Relaxed structures from a DFT study of an adlayer of atomic P on Ni/Si-terminated NiSi(010) (axes b < a < c)

They can include metastable forms and reference structures, such as a clean host or a free molecule. Learned potentials proposed many of the starting structures, and made any amorphous part.

A slab (Ni40P8Si40), relaxed in rev-vdW-DF2 with the first 32 atoms held:
88
Lattice="11.2008 0 0 -5.6004 10.3126 0 0 0 22.5" pbc="T T F"
Ni 1.742 0.04 6
Ni 7.342 0.04 6
Si -0.473 0.931 6
Si 5.128 0.931 6
Ni 1.058 2.618 6
Ni 6.659 2.618 6
Si 3.273 3.509 6
Si 8.873 3.509 6
Ni 1.742 5.196 6
Ni 7.343 5.196 6
Si -0.473 6.087 6
Si 5.128 6.087 6
Ni 1.058 7.774 6
Ni 6.659 7.774 6
Si -2.328 8.666 6
Si 3.273 8.666 6
Si 2.328 1.647 7.682
Si 7.928 1.647 7.682
Ni -1.058 2.538 7.682
Ni 4.542 2.538 7.682
Si 0.473 4.225 7.682
Si 6.073 4.225 7.682
Ni -1.742 5.117 7.682
Ni 3.858 5.117 7.682
Si -3.273 6.803 7.682
Si 2.328 6.803 7.682
Ni -1.058 7.695 7.682
Ni 4.542 7.695 7.682
Si 0.473 9.382 7.682
Si 6.073 9.382 7.682
Ni -1.742 10.273 7.682
Ni 3.858 10.273 7.682
Si -0.43 0.934 9.319
Si 5.137 0.943 9.321
Ni 1.062 2.652 9.346
Si 8.846 3.542 9.313
Si -0.446 6.096 9.331
Si -2.367 8.641 9.319
Si 3.268 8.638 9.343
Ni 7.346 0.024 9.365
Ni 1.75 0.051 9.352
Ni 6.644 2.645 9.361
Si 3.287 3.543 9.366
Ni 1.757 5.213 9.393
Ni 7.321 5.221 9.395
Si 5.101 6.073 9.386
Ni 1.072 7.779 9.402
Ni 6.644 7.776 9.379
Si 7.962 1.614 10.922
Ni -1.073 2.545 10.946
Ni -1.764 10.256 10.946
Si 2.306 1.666 11.015
Ni 4.543 2.535 11.019
Si 0.46 4.233 11.035
Ni -1.718 5.136 10.987
Ni -1.09 7.683 10.983
Ni 4.557 7.691 11.016
Si 0.41 9.407 11.02
Si 6.071 9.432 11.036
Ni 3.888 10.259 10.981
Si 6.063 4.221 11.081
Ni 3.882 5.107 11.12
Si -3.289 6.84 11.088
Si 2.353 6.784 11.109
Ni 6.713 2.553 12.533
Ni 7.313 0.115 12.611
Ni 0.976 2.602 12.643
Ni 7.406 5.21 12.579
Ni 1.036 7.872 12.588
Si 3.171 8.69 12.627
Ni 1.845 0.09 12.7
Si 5.071 0.941 12.675
Si 8.849 3.442 12.658
Ni 1.674 5.145 12.729
Ni 6.605 7.919 12.712
Si -2.384 8.648 12.682
Si 5.31 6.041 12.784
Si -0.46 6.091 12.784
Si 10.376 1.121 12.858
Si 3.295 3.11 12.891
P 3.628 5.066 13.938
P 8.295 1.597 14.005
P -0.674 8.075 14.017
P 3.366 1.128 14.155
P 4.74 8.109 14.196
P 0.406 4.014 14.252
P -1.685 4.859 14.312
P -5.324 9.984 14.292

A slab (Ni40P8Si40), relaxed in rev-vdW-DF2 with the first 32 atoms held:
88
Lattice="11.2008 0 0 -5.6004 10.3126 0 0 0 22.5" pbc="T T F"
Ni 1.742 0.04 6
Ni 7.342 0.04 6
Si -0.473 0.931 6
Si 5.128 0.931 6
Ni 1.058 2.618 6
Ni 6.659 2.618 6
Si 3.273 3.509 6
Si 8.873 3.509 6
Ni 1.742 5.196 6
Ni 7.343 5.196 6
Si -0.473 6.087 6
Si 5.128 6.087 6
Ni 1.058 7.774 6
Ni 6.659 7.774 6
Si -2.328 8.666 6
Si 3.273 8.666 6
Si 2.328 1.647 7.682
Si 7.928 1.647 7.682
Ni -1.058 2.538 7.682
Ni 4.542 2.538 7.682
Si 0.473 4.225 7.682
Si 6.073 4.225 7.682
Ni -1.742 5.117 7.682
Ni 3.858 5.117 7.682
Si -3.273 6.803 7.682
Si 2.328 6.803 7.682
Ni -1.058 7.695 7.682
Ni 4.542 7.695 7.682
Si 0.473 9.382 7.682
Si 6.073 9.382 7.682
Ni -1.742 10.273 7.682
Ni 3.858 10.273 7.682
Si -0.446 0.919 9.319
Si 3.238 3.476 9.331
Si 8.816 3.518 9.296
Si -0.436 6.12 9.329
Si 5.15 6.096 9.307
Ni 6.658 7.798 9.328
Si 3.257 8.667 9.321
Ni 1.753 0.045 9.38
Ni 7.339 0.054 9.387
Si 5.118 0.906 9.369
Ni 1.058 2.629 9.406
Ni 6.634 2.613 9.376
Ni 1.744 5.21 9.37
Ni 7.336 5.219 9.397
Ni 1.074 7.812 9.402
Si -2.302 8.703 9.355
Ni -1.095 2.574 10.898
Ni 3.862 5.073 10.913
Ni 4.494 2.492 11.012
Si 6.042 4.178 11.034
Ni -1.717 5.145 10.961
Si -3.246 6.885 10.989
Ni -1.048 7.735 11.033
Ni 4.54 7.663 10.968
Si 6.098 9.337 11.04
Ni 3.877 10.244 10.974
Si 2.286 1.556 11.106
Si 7.913 1.646 11.065
Si 0.453 4.287 11.065
Si 2.366 6.763 11.053
Si 0.538 9.412 11.118
Ni -1.696 10.262 11.094
Si -0.425 0.926 12.508
Ni 1.124 7.803 12.55
Ni 0.931 2.672 12.601
Si 8.733 3.517 12.567
Ni 7.412 5.286 12.555
Si 5.252 6.019 12.563
Ni 6.548 2.701 12.724
Si 3.097 3.349 12.66
Ni 1.785 5.212 12.703
Si -0.42 6.153 12.708
Ni 6.632 7.786 12.667
Si 3.235 8.594 12.69
Ni 7.556 0.152 12.782
Si 5.323 0.809 12.759
Ni -3.937 10.31 12.792
Si -2.291 8.343 12.912
P 3.731 5.243 14.036
P -2.323 6.248 14.02
P -1.969 10.264 14.012
P -0.879 2.859 14.054
P 4.759 3.151 14.164
P 4.89 8.095 14.229
P 9.23 0.873 14.312
P 5.643 10.083 14.619

A slab (Ni40P8Si40), relaxed in rev-vdW-DF2 with the first 32 atoms held:
88
Lattice="11.2008 0 0 -5.6004 10.3126 0 0 0 22.5" pbc="T T F"
Ni 1.742 0.04 6
Ni 7.342 0.04 6
Si -0.473 0.931 6
Si 5.128 0.931 6
Ni 1.058 2.618 6
Ni 6.659 2.618 6
Si 3.273 3.509 6
Si 8.873 3.509 6
Ni 1.742 5.196 6
Ni 7.343 5.196 6
Si -0.473 6.087 6
Si 5.128 6.087 6
Ni 1.058 7.774 6
Ni 6.659 7.774 6
Si -2.328 8.666 6
Si 3.273 8.666 6
Si 2.328 1.647 7.682
Si 7.928 1.647 7.682
Ni -1.058 2.538 7.682
Ni 4.542 2.538 7.682
Si 0.473 4.225 7.682
Si 6.073 4.225 7.682
Ni -1.742 5.117 7.682
Ni 3.858 5.117 7.682
Si -3.273 6.803 7.682
Si 2.328 6.803 7.682
Ni -1.058 7.695 7.682
Ni 4.542 7.695 7.682
Si 0.473 9.382 7.682
Si 6.073 9.382 7.682
Ni -1.742 10.273 7.682
Ni 3.858 10.273 7.682
Si -0.444 0.92 9.313
Si 5.149 0.931 9.325
Ni 1.054 2.635 9.334
Ni 6.655 2.642 9.342
Si 3.258 3.526 9.322
Si 8.85 3.544 9.328
Si 5.125 6.092 9.345
Si -2.35 8.649 9.335
Si 3.248 8.635 9.342
Ni 1.747 0.037 9.355
Ni 7.346 0.038 9.389
Ni 1.752 5.223 9.372
Ni 7.337 5.229 9.408
Si -0.47 6.108 9.351
Ni 1.068 7.784 9.42
Ni 6.653 7.782 9.382
Ni -1.062 2.537 10.928
Si 2.311 1.636 10.987
Si 7.968 1.673 10.97
Ni 4.531 2.527 10.973
Si 0.461 4.215 10.972
Si 6.062 4.184 11.043
Ni 3.874 5.087 11.008
Ni -1.08 7.708 10.988
Ni 4.526 7.676 11.008
Si 6.049 9.415 11.027
Ni -1.738 10.265 10.986
Ni 3.872 10.258 10.981
Ni -1.719 5.149 11.069
Si -3.297 6.84 11.122
Si 2.326 6.76 11.144
Si 0.439 9.427 11.078
Ni 7.351 0.181 12.638
Ni 0.981 2.603 12.59
Ni 7.378 5.128 12.605
Ni 1.009 7.847 12.62
Si 3.138 8.693 12.637
Ni 1.832 0.106 12.682
Si 5.12 1.039 12.719
Ni 6.759 2.608 12.7
Ni 1.691 5.052 12.651
Si 5.244 6.05 12.686
Ni 6.571 7.924 12.724
Si -2.408 8.634 12.677
Si 10.471 1.016 12.802
Si 3.255 3.249 12.792
Si -0.474 6.019 12.84
Si 9.217 3.62 12.866
P 8.502 1.649 13.992
P 3.296 1.244 14.07
P 0.035 4.066 14.068
P -0.788 7.86 14.053
P 6.198 4.13 14.24
P 4.05 4.865 14.248
P 4.719 8.055 14.203
P -5.297 9.88 14.308

A slab (Ni40P12Si40), relaxed in rev-vdW-DF2 with the first 32 atoms held:
92
Lattice="11.2008 0 0 -5.6004 10.3126 0 0 0 22.5" pbc="T T F"
Ni 1.742 0.04 6
Ni 7.342 0.04 6
Si -0.473 0.931 6
Si 5.128 0.931 6
Ni 1.058 2.618 6
Ni 6.659 2.618 6
Si 3.273 3.509 6
Si 8.873 3.509 6
Ni 1.742 5.196 6
Ni 7.343 5.196 6
Si -0.473 6.087 6
Si 5.128 6.087 6
Ni 1.058 7.774 6
Ni 6.659 7.774 6
Si -2.328 8.666 6
Si 3.273 8.666 6
Si 2.328 1.647 7.682
Si 7.928 1.647 7.682
Ni -1.058 2.538 7.682
Ni 4.542 2.538 7.682
Si 0.473 4.225 7.682
Si 6.073 4.225 7.682
Ni -1.742 5.117 7.682
Ni 3.858 5.117 7.682
Si -3.273 6.803 7.682
Si 2.328 6.803 7.682
Ni -1.058 7.695 7.682
Ni 4.542 7.695 7.682
Si 0.473 9.382 7.682
Si 6.073 9.382 7.682
Ni -1.742 10.273 7.682
Ni 3.858 10.273 7.682
Si 5.141 0.972 9.338
Si 3.259 3.491 9.341
Si 8.87 3.521 9.346
Si -0.428 6.08 9.308
Si 5.143 6.071 9.328
Si -2.351 8.666 9.323
Ni 1.728 0.045 9.366
Ni 7.345 0.074 9.396
Si -0.483 0.924 9.352
Ni 1.051 2.616 9.364
Ni 6.664 2.653 9.36
Ni 1.755 5.205 9.37
Ni 7.337 5.202 9.402
Ni 1.079 7.794 9.374
Ni 6.654 7.774 9.359
Si 3.273 8.703 9.358
Ni 3.857 5.093 10.937
Si 2.3 1.655 11.049
Si 7.976 1.698 11.049
Ni -1.052 2.527 10.992
Si 0.485 4.194 11.017
Ni -1.683 5.141 11.018
Si -3.221 6.799 11.026
Ni -1.04 7.65 10.96
Ni 4.54 7.668 11.008
Si 0.414 9.384 11.013
Si 6.044 9.38 11.015
Ni -1.776 10.305 10.96
Ni 4.512 2.559 11.071
Si 6.045 4.2 11.108
Si 2.353 6.8 11.056
Ni 3.884 10.288 11.111
Ni 7.279 0.064 12.563
Si 5.136 0.977 12.62
Ni 0.997 2.604 12.645
Si 8.846 3.647 12.632
Ni 6.697 7.768 12.636
Si -2.322 8.773 12.553
Ni 1.663 0.042 12.674
Ni 6.802 2.661 12.747
Ni 1.747 5.105 12.657
Ni 7.291 5.293 12.661
Si -0.407 6.041 12.735
Si 5.131 6.049 12.672
Ni 1.102 7.805 12.709
Si 3.263 8.723 12.723
Si 10.703 0.888 12.862
Si 3.215 3.073 12.997
P -0.648 3.169 14.073
P 3.621 5.122 14.095
P -0.662 8.378 14.07
P 4.88 7.984 14.253
P 7.528 1.177 14.406
P 1.882 6.464 14.434
P -4.341 9.005 14.524
P 4.135 1.529 14.578
P 7.589 6.586 14.551
P -1.396 6.412 14.79
P 9.719 1.298 14.934
P 6.056 2.739 14.947

A slab (Ni40P12Si40), relaxed in rev-vdW-DF2 with the first 32 atoms held:
92
Lattice="11.2008 0 0 -5.6004 10.3126 0 0 0 22.5" pbc="T T F"
Ni 1.742 0.04 6
Ni 7.342 0.04 6
Si -0.473 0.931 6
Si 5.128 0.931 6
Ni 1.058 2.618 6
Ni 6.659 2.618 6
Si 3.273 3.509 6
Si 8.873 3.509 6
Ni 1.742 5.196 6
Ni 7.343 5.196 6
Si -0.473 6.087 6
Si 5.128 6.087 6
Ni 1.058 7.774 6
Ni 6.659 7.774 6
Si -2.328 8.666 6
Si 3.273 8.666 6
Si 2.328 1.647 7.682
Si 7.928 1.647 7.682
Ni -1.058 2.538 7.682
Ni 4.542 2.538 7.682
Si 0.473 4.225 7.682
Si 6.073 4.225 7.682
Ni -1.742 5.117 7.682
Ni 3.858 5.117 7.682
Si -3.273 6.803 7.682
Si 2.328 6.803 7.682
Ni -1.058 7.695 7.682
Ni 4.542 7.695 7.682
Si 0.473 9.382 7.682
Si 6.073 9.382 7.682
Ni -1.742 10.273 7.682
Ni 3.858 10.273 7.682
Si 5.154 0.956 9.328
Si 3.254 3.495 9.327
Si 8.866 3.522 9.349
Si -0.439 6.073 9.311
Si 5.138 6.074 9.33
Si -2.363 8.667 9.316
Ni 1.725 0.054 9.38
Ni 7.364 0.07 9.38
Si -0.487 0.935 9.365
Ni 1.054 2.626 9.402
Ni 6.665 2.653 9.367
Ni 1.747 5.202 9.362
Ni 7.338 5.206 9.395
Ni 1.081 7.776 9.356
Ni 6.645 7.777 9.358
Si 3.287 8.693 9.363
Ni -1.056 7.655 10.946
Ni -1.083 2.546 11.032
Ni 4.539 2.55 11.025
Si 0.476 4.237 11.046
Ni -1.712 5.15 11.028
Ni 3.848 5.07 10.973
Si -3.254 6.796 11.041
Si 2.354 6.797 11.046
Ni 4.538 7.651 11.032
Si 0.469 9.337 10.972
Si 6.04 9.369 11.023
Ni -1.769 10.296 10.971
Si 2.311 1.652 11.083
Si 7.945 1.686 11.065
Si 6.059 4.231 11.092
Ni 3.885 10.286 11.116
Si 5.216 0.795 12.521
Ni 1.689 0.044 12.65
Ni 7.326 0.051 12.575
Si 8.812 3.665 12.647
Si -2.316 8.759 12.566
Ni 1.009 2.66 12.652
Si 3.177 3.43 12.742
Ni 1.72 5.213 12.719
Ni 7.243 5.282 12.716
Si -0.456 6.076 12.732
Si 5.094 6.075 12.727
Ni 1.079 7.814 12.679
Ni 6.695 7.766 12.666
Si 3.286 8.696 12.75
Si -0.452 0.899 12.828
Ni 6.712 2.642 12.793
P -0.666 3.18 14.069
P -0.662 8.426 14.09
P 4.663 2.211 14.159
P 3.572 5.299 14.258
P 4.941 8.039 14.311
P 7.642 1.054 14.492
P 1.907 6.681 14.473
P -4.268 9.045 14.53
P 7.604 6.622 14.592
P -1.385 6.443 14.81
P 9.827 1.252 14.926
P 6.577 2.925 15.044

A slab (Ni40P12Si40), relaxed in rev-vdW-DF2 with the first 32 atoms held:
92
Lattice="11.2008 0 0 -5.6004 10.3126 0 0 0 22.5" pbc="T T F"
Ni 1.742 0.04 6
Ni 7.342 0.04 6
Si -0.473 0.931 6
Si 5.128 0.931 6
Ni 1.058 2.618 6
Ni 6.659 2.618 6
Si 3.273 3.509 6
Si 8.873 3.509 6
Ni 1.742 5.196 6
Ni 7.343 5.196 6
Si -0.473 6.087 6
Si 5.128 6.087 6
Ni 1.058 7.774 6
Ni 6.659 7.774 6
Si -2.328 8.666 6
Si 3.273 8.666 6
Si 2.328 1.647 7.682
Si 7.928 1.647 7.682
Ni -1.058 2.538 7.682
Ni 4.542 2.538 7.682
Si 0.473 4.225 7.682
Si 6.073 4.225 7.682
Ni -1.742 5.117 7.682
Ni 3.858 5.117 7.682
Si -3.273 6.803 7.682
Si 2.328 6.803 7.682
Ni -1.058 7.695 7.682
Ni 4.542 7.695 7.682
Si 0.473 9.382 7.682
Si 6.073 9.382 7.682
Ni -1.742 10.273 7.682
Ni 3.858 10.273 7.682
Si -0.439 0.929 9.314
Si 5.121 0.943 9.348
Si 8.861 3.519 9.323
Ni 1.751 5.191 9.347
Si -0.472 6.101 9.348
Si 5.133 6.091 9.345
Si -2.336 8.675 9.346
Si 3.257 8.683 9.334
Ni 1.746 0.058 9.387
Ni 7.329 0.063 9.386
Ni 1.079 2.636 9.369
Ni 6.649 2.633 9.36
Si 3.284 3.494 9.35
Ni 7.333 5.195 9.394
Ni 1.045 7.792 9.375
Ni 6.657 7.792 9.383
Si 7.985 1.731 11.02
Ni -1.031 2.509 10.96
Si 0.459 4.247 11.017
Ni -1.723 5.099 11.043
Ni 3.886 5.068 11.019
Si -3.247 6.782 11.007
Si 2.362 6.762 10.976
Ni 4.547 7.719 10.997
Si 0.406 9.39 11.027
Ni -1.74 10.279 11.027
Ni 3.88 10.297 10.982
Si 2.318 1.665 11.075
Ni 4.545 2.511 11.081
Si 6.037 4.179 11.057
Ni -1.113 7.696 11.065
Si 6.065 9.443 11.074
Ni 7.378 0.071 12.537
Ni 1.082 7.804 12.522
Ni 6.658 7.79 12.519
Ni 1.764 5.213 12.647
Ni 7.309 5.167 12.597
Si 3.189 8.554 12.593
Ni 1.78 0.11 12.678
Si 5.257 0.964 12.684
Ni 1.041 2.73 12.678
Si 3.27 3.485 12.736
Si 8.947 3.561 12.682
Si -0.425 6.137 12.672
Si 5.052 6.241 12.736
Si -0.374 0.959 12.753
Ni 6.829 2.643 12.816
Si -2.432 8.576 12.753
P 3.571 0.378 14.078
P 3.598 10.253 14.061
P 3.361 5.853 14.18
P -0.792 2.831 14.308
P 6.826 6.457 14.393
P 7.305 1.099 14.508
P 6.408 4.188 14.585
P 0.831 4.311 14.611
P 0.431 7.848 14.709
P 4.185 3.861 14.803
P -0.783 5.911 14.881
P -1.65 8.629 14.888

A slab (Ni40P16Si40), relaxed in rev-vdW-DF2 with the first 32 atoms held:
96
Lattice="11.2008 0 0 -5.6004 10.3126 0 0 0 22.5" pbc="T T F"
Ni 1.742 0.04 6
Ni 7.342 0.04 6
Si -0.473 0.931 6
Si 5.128 0.931 6
Ni 1.058 2.618 6
Ni 6.659 2.618 6
Si 3.273 3.509 6
Si 8.873 3.509 6
Ni 1.742 5.196 6
Ni 7.343 5.196 6
Si -0.473 6.087 6
Si 5.128 6.087 6
Ni 1.058 7.774 6
Ni 6.659 7.774 6
Si -2.328 8.666 6
Si 3.273 8.666 6
Si 2.328 1.647 7.682
Si 7.928 1.647 7.682
Ni -1.058 2.538 7.682
Ni 4.542 2.538 7.682
Si 0.473 4.225 7.682
Si 6.073 4.225 7.682
Ni -1.742 5.117 7.682
Ni 3.858 5.117 7.682
Si -3.273 6.803 7.682
Si 2.328 6.803 7.682
Ni -1.058 7.695 7.682
Ni 4.542 7.695 7.682
Si 0.473 9.382 7.682
Si 6.073 9.382 7.682
Ni -1.742 10.273 7.682
Ni 3.858 10.273 7.682
Si 5.152 0.932 9.322
Si 3.26 3.503 9.337
Ni 1.761 5.201 9.338
Si -0.444 6.078 9.317
Si -2.386 8.678 9.294
Ni 7.365 0.041 9.351
Ni 1.701 0.058 9.389
Si -0.498 0.933 9.383
Ni 1.054 2.619 9.386
Ni 6.667 2.632 9.38
Si 8.872 3.52 9.357
Ni 7.344 5.218 9.382
Si 5.119 6.1 9.359
Ni 1.084 7.783 9.374
Ni 6.628 7.808 9.367
Si 3.31 8.673 9.373
Ni -1.063 7.69 10.896
Si 7.974 1.619 11.033
Ni 4.54 2.546 11
Si 6.04 4.234 11.025
Si 0.497 4.253 11.015
Ni -1.714 5.148 11.03
Si 2.4 6.779 10.994
Si -3.245 6.862 11.004
Si 0.441 9.405 11.001
Ni -1.785 10.249 10.963
Si 2.319 1.639 11.091
Ni -1.065 2.563 11.08
Ni 3.868 5.09 11.059
Ni 4.556 7.667 11.106
Ni 3.847 10.257 11.103
Si 6.048 9.42 11.152
Si 5.178 0.943 12.45
Ni 7.301 5.271 12.537
Ni 1.05 7.749 12.456
Ni 6.723 2.636 12.573
Si -2.38 8.711 12.63
Ni 1.06 2.713 12.68
Si 3.304 3.497 12.689
Si 8.803 3.616 12.669
Ni 1.834 5.258 12.707
Si -0.583 6.143 12.746
Si 5.131 6.084 12.737
Ni 6.685 7.811 12.671
Si 3.241 8.66 12.704
Ni 1.669 10.308 12.729
Ni 1.673 0.122 12.83
Si -0.532 1.016 12.76
P 0.159 4.291 14.033
P -3.409 6.448 14.329
P 7.525 1.585 14.393
P -1.476 7.506 14.398
P 1.549 7.123 14.492
P 4.557 0.771 14.589
P 1.724 1.759 14.758
P 9.7 1.309 14.895
P 3.71 2.89 14.895
P -1.708 3.524 14.906
P 3.475 8.091 14.933
P -2.973 10.051 14.915
P 4.705 6.249 14.989
P 6.288 7.838 14.995
P 0.936 10.096 15.053
P 1.85 5.09 15.195

A slab (Ni40P16Si40), relaxed in rev-vdW-DF2 with the first 32 atoms held:
96
Lattice="11.2008 0 0 -5.6004 10.3126 0 0 0 22.5" pbc="T T F"
Ni 1.742 0.04 6
Ni 7.342 0.04 6
Si -0.473 0.931 6
Si 5.128 0.931 6
Ni 1.058 2.618 6
Ni 6.659 2.618 6
Si 3.273 3.509 6
Si 8.873 3.509 6
Ni 1.742 5.196 6
Ni 7.343 5.196 6
Si -0.473 6.087 6
Si 5.128 6.087 6
Ni 1.058 7.774 6
Ni 6.659 7.774 6
Si -2.328 8.666 6
Si 3.273 8.666 6
Si 2.328 1.647 7.682
Si 7.928 1.647 7.682
Ni -1.058 2.538 7.682
Ni 4.542 2.538 7.682
Si 0.473 4.225 7.682
Si 6.073 4.225 7.682
Ni -1.742 5.117 7.682
Ni 3.858 5.117 7.682
Si -3.273 6.803 7.682
Si 2.328 6.803 7.682
Ni -1.058 7.695 7.682
Ni 4.542 7.695 7.682
Si 0.473 9.382 7.682
Si 6.073 9.382 7.682
Ni -1.742 10.273 7.682
Ni 3.858 10.273 7.682
Ni 7.363 0.035 9.35
Si 5.134 0.932 9.338
Ni 1.764 5.197 9.341
Si -0.441 6.079 9.324
Si -2.364 8.686 9.313
Ni 1.723 0.054 9.387
Si -0.473 0.936 9.354
Ni 1.053 2.626 9.374
Ni 6.659 2.625 9.376
Si 3.269 3.494 9.35
Si 8.879 3.52 9.353
Ni 7.339 5.219 9.374
Si 5.106 6.101 9.363
Ni 1.084 7.786 9.383
Ni 6.635 7.804 9.363
Si 3.307 8.662 9.371
Ni -1.054 7.698 10.918
Si 7.991 1.63 10.977
Ni 4.497 2.497 11.046
Si 5.991 4.242 10.982
Si 0.493 4.253 11.027
Ni -1.713 5.132 11.021
Si 2.386 6.782 11.014
Si -3.229 6.854 10.997
Si 0.445 9.436 11.022
Ni -1.757 10.259 11.025
Si 2.307 1.65 11.072
Ni -1.052 2.539 11.07
Ni 3.837 5.082 11.074
Ni 4.553 7.667 11.101
Si 6.065 9.397 11.133
Ni 3.887 10.264 11.05
Ni 6.633 2.637 12.455
Ni 7.314 5.228 12.51
Ni 1.044 7.771 12.462
Ni 7.354 0.115 12.621
Si 5.163 0.903 12.642
Si 8.764 3.516 12.619
Ni 1.721 0.115 12.744
Si -0.472 0.953 12.729
Ni 1.041 2.712 12.703
Si 3.3 3.49 12.736
Ni 1.812 5.232 12.723
Si 5.143 6.069 12.716
Si -0.584 6.154 12.747
Ni 6.704 7.779 12.668
Si -2.364 8.705 12.664
Si 3.211 8.689 12.682
P 0.118 4.345 14.032
P -3.405 6.406 14.297
P -1.489 7.49 14.425
P 1.521 7.242 14.533
P 7.055 2.186 14.553
P 1.748 1.829 14.733
P 7.933 0.209 14.844
P 9.159 3.125 14.846
P 4.651 0.782 14.851
P 10.026 1.046 14.932
P 3.769 2.844 14.892
P 4.701 6.172 14.947
P 3.537 8.059 14.888
P -3.01 10.127 14.858
P 6.291 7.767 15.015
P 1.847 5.177 15.123

A slab (Ni40P16Si40), relaxed in rev-vdW-DF2 with the first 32 atoms held:
96
Lattice="11.2008 0 0 -5.6004 10.3126 0 0 0 22.5" pbc="T T F"
Ni 1.742 0.04 6
Ni 7.342 0.04 6
Si -0.473 0.931 6
Si 5.128 0.931 6
Ni 1.058 2.618 6
Ni 6.659 2.618 6
Si 3.273 3.509 6
Si 8.873 3.509 6
Ni 1.742 5.196 6
Ni 7.343 5.196 6
Si -0.473 6.087 6
Si 5.128 6.087 6
Ni 1.058 7.774 6
Ni 6.659 7.774 6
Si -2.328 8.666 6
Si 3.273 8.666 6
Si 2.328 1.647 7.682
Si 7.928 1.647 7.682
Ni -1.058 2.538 7.682
Ni 4.542 2.538 7.682
Si 0.473 4.225 7.682
Si 6.073 4.225 7.682
Ni -1.742 5.117 7.682
Ni 3.858 5.117 7.682
Si -3.273 6.803 7.682
Si 2.328 6.803 7.682
Ni -1.058 7.695 7.682
Ni 4.542 7.695 7.682
Si 0.473 9.382 7.682
Si 6.073 9.382 7.682
Ni -1.742 10.273 7.682
Ni 3.858 10.273 7.682
Si 5.155 0.895 9.333
Si 3.231 3.529 9.292
Si -0.481 6.071 9.348
Si 5.174 6.093 9.311
Si -2.337 8.695 9.341
Si 3.249 8.684 9.322
Ni 1.742 0.057 9.368
Ni 7.352 0.058 9.362
Si -0.476 0.94 9.35
Ni 1.04 2.621 9.367
Ni 6.67 2.618 9.379
Si 8.879 3.493 9.362
Ni 1.715 5.215 9.378
Ni 7.35 5.196 9.375
Ni 1.055 7.794 9.374
Ni 6.677 7.81 9.383
Ni 4.539 2.524 10.864
Ni 4.548 7.692 10.936
Si 2.356 1.627 11.024
Si 0.401 4.186 11.025
Si 6.048 4.209 11.04
Ni 3.837 5.163 10.97
Ni -1.043 7.676 10.951
Ni 3.872 10.285 11.024
Si 7.896 1.625 11.094
Ni -1.104 2.49 11.12
Ni -1.797 5.085 11.082
Si -3.277 6.802 11.072
Si 2.326 6.844 11.057
Si -5.099 9.415 11.113
Si 0.51 9.412 11.103
Ni -1.683 10.296 11.077
Si 3.22 3.588 12.454
Ni 1.081 2.615 12.626
Ni 1.653 5.197 12.637
Si 5.108 6.047 12.632
Si -2.367 8.716 12.569
Si 3.199 8.763 12.57
Si -0.425 0.895 12.737
Ni 6.596 2.623 12.698
Si 8.802 3.532 12.719
Ni 7.233 5.211 12.703
Si -0.486 6.001 12.665
Ni 1.811 0.113 12.774
Ni 7.327 0.139 12.804
Ni 1.105 7.795 12.767
Ni 6.707 7.801 12.764
Si 5.06 0.872 12.88
P -0.67 8.308 14.04
P 4.918 8.37 13.996
P 4.331 2.794 14.225
P 2.265 1.945 14.412
P 2.114 6.537 14.48
P -3.435 6.608 14.582
P 7.426 1.774 14.724
P 1.26 4.565 14.795
P 4.305 6.382 14.822
P 10.375 0.124 14.922
P 9.12 3.28 14.947
P 7.164 4.542 14.905
P -1.254 6.334 14.853
P 2.579 10.093 14.991
P -3.104 10.191 15.043
P -0.856 10.267 15.063

A slab (Ni40P16Si40), relaxed in rev-vdW-DF2 with the first 32 atoms held:
96
Lattice="11.2008 0 0 -5.6004 10.3126 0 0 0 22.5" pbc="T T F"
Ni 1.742 0.04 6
Ni 7.342 0.04 6
Si -0.473 0.931 6
Si 5.128 0.931 6
Ni 1.058 2.618 6
Ni 6.659 2.618 6
Si 3.273 3.509 6
Si 8.873 3.509 6
Ni 1.742 5.196 6
Ni 7.343 5.196 6
Si -0.473 6.087 6
Si 5.128 6.087 6
Ni 1.058 7.774 6
Ni 6.659 7.774 6
Si -2.328 8.666 6
Si 3.273 8.666 6
Si 2.328 1.647 7.682
Si 7.928 1.647 7.682
Ni -1.058 2.538 7.682
Ni 4.542 2.538 7.682
Si 0.473 4.225 7.682
Si 6.073 4.225 7.682
Ni -1.742 5.117 7.682
Ni 3.858 5.117 7.682
Si -3.273 6.803 7.682
Si 2.328 6.803 7.682
Ni -1.058 7.695 7.682
Ni 4.542 7.695 7.682
Si 0.473 9.382 7.682
Si 6.073 9.382 7.682
Ni -1.742 10.273 7.682
Ni 3.858 10.273 7.682
Si 5.148 0.896 9.334
Si 3.247 3.554 9.309
Si -0.464 6.07 9.344
Si -2.327 8.704 9.338
Si 3.265 8.677 9.344
Ni 7.343 0.041 9.379
Ni 1.725 0.052 9.369
Si -0.498 0.928 9.371
Ni 1.038 2.625 9.357
Ni 6.659 2.605 9.352
Si 8.874 3.492 9.356
Ni 1.75 5.231 9.363
Ni 7.352 5.193 9.393
Si 5.124 6.106 9.358
Ni 1.06 7.793 9.38
Ni 6.66 7.808 9.392
Ni 4.525 2.53 10.879
Ni -1.037 7.67 10.936
Si 2.343 1.659 10.996
Si 0.465 4.222 10.998
Si 6.019 4.191 10.974
Si -3.179 6.805 10.96
Ni 4.51 7.709 11.009
Ni 3.892 0.006 11.064
Si 7.87 1.632 11.086
Ni -1.095 2.498 11.079
Ni -1.72 5.067 11.081
Ni 3.877 5.185 11.101
Si 2.281 6.83 11.094
Si 0.478 9.403 11.107
Si 6.04 9.442 11.103
Ni 3.827 10.27 11.09
Si 3.242 3.575 12.515
Ni 7.34 5.186 12.505
Ni 6.691 7.726 12.486
Si -2.474 8.741 12.495
Ni 1.057 2.665 12.62
Ni 1.759 0.173 12.737
Si -0.445 0.921 12.716
Ni 6.558 2.654 12.698
Si 8.784 3.456 12.687
Si 3.11 8.715 12.68
Ni 7.277 0.133 12.79
Ni 1.714 5.22 12.753
Ni 0.882 7.707 12.772
Si 5.027 0.861 12.889
Si -0.661 5.852 12.915
Si 5.005 6.13 12.889
P -0.894 8.237 14.022
P 0.242 4.091 14.178
P 4.232 2.676 14.295
P 2.185 1.79 14.436
P 6.235 4.794 14.436
P 7.291 6.75 14.372
P 4.11 7.616 14.425
P 2.014 6.925 14.543
P 7.16 1.763 14.761
P 10.195 0.938 14.93
P 9.138 2.927 14.898
P -1.753 6.436 14.926
P 2.617 10.177 14.913
P -3.169 10.037 14.991
P -0.919 10.186 15.038
P 2.102 4.848 15.11
